Relaxed point defects in W2N3 (Cm)

Each is one defect in a periodic cell, named by the atoms that it adds and removes. Nearby atoms may have rearranged, and its site needn't be the most stable one. Unless it was free, the lattice is the bulk crystal's, which may come from another functional.

One interstitial Al atom (AlN42W28, net moment 2.4 μB), relaxed in r2SCAN with the lattice free:
71
Lattice="0.0026 -8.5973 -0.0023 -8.2914 0.0013 -5.1106 -7.4327 21.4916 -15.3249" pbc="T T T"
N -14.876 11.541 -19.067
N -14.87 14.272 -19.073
N -14.805 17.198 -19.05
W -13.2 17.221 -17.697
N -11.5 11.505 -16.505
N -11.532 14.365 -16.515
N -11.596 17.217 -16.527
W -12.413 12.916 -15.311
W -7.412 12.915 -15.284
W -9.916 17.223 -15.338
W -12.373 7.175 -15.202
W -12.368 10.069 -15.219
W -9.872 14.343 -15.199
W -7.391 15.756 -15.189
W -9.894 11.47 -15.148
W -7.392 18.646 -15.146
N -11.584 5.681 -13.97
N -11.493 8.622 -13.978
N -9.1 9.974 -13.956
N -11.6 11.555 -13.959
N -9.113 15.845 -13.978
N -8.998 12.915 -13.943
W -9.903 8.62 -12.629
W -7.386 12.892 -12.593
N -10.726 7.179 -11.457
N -8.285 8.618 -11.451
N -10.719 1.434 -11.435
N -10.781 4.312 -11.418
N -8.197 5.725 -11.445
N -5.72 10.041 -11.433
N -8.217 11.483 -11.432
N -5.799 12.917 -11.398
N -5.718 15.786 -11.418
W -9.103 4.317 -10.225
W -9.066 7.151 -10.217
W -6.621 8.606 -10.227
W -9.086 1.448 -10.123
W -6.571 5.772 -10.091
W -6.577 11.463 -10.11
N -8.241 -0.052 -8.852
N -8.272 2.915 -8.887
N -5.707 4.317 -8.853
N -8.306 5.73 -8.852
N -5.792 7.266 -8.869
N -5.781 9.987 -8.876
W -9.071 -4.489 -7.513
Al -9.097 -1.451 -7.549
W -6.464 0.116 -7.506
W -4.102 4.319 -7.473
N -7.479 -1.403 -6.351
N -7.505 -4.274 -6.269
N -4.962 0.001 -6.297
N -7.394 1.439 -6.296
N -4.911 2.893 -6.317
N -4.92 5.738 -6.321
W -5.798 -4.285 -5.103
W -3.285 -0.003 -5.112
W -5.774 -1.454 -5.005
W -5.76 1.465 -4.993
W -3.272 2.861 -4.997
W -3.266 5.747 -4.992
N -4.964 -5.645 -3.764
N -4.966 -2.923 -3.762
N -4.895 -0.012 -3.759
N -2.48 1.365 -3.772
N -2.381 4.305 -3.755
N -2.401 -1.372 -3.748
W -3.424 0.104 -2.402
N -1.616 -5.759 -1.19
N -1.547 -2.814 -1.216
N -1.662 -0.068 -1.214
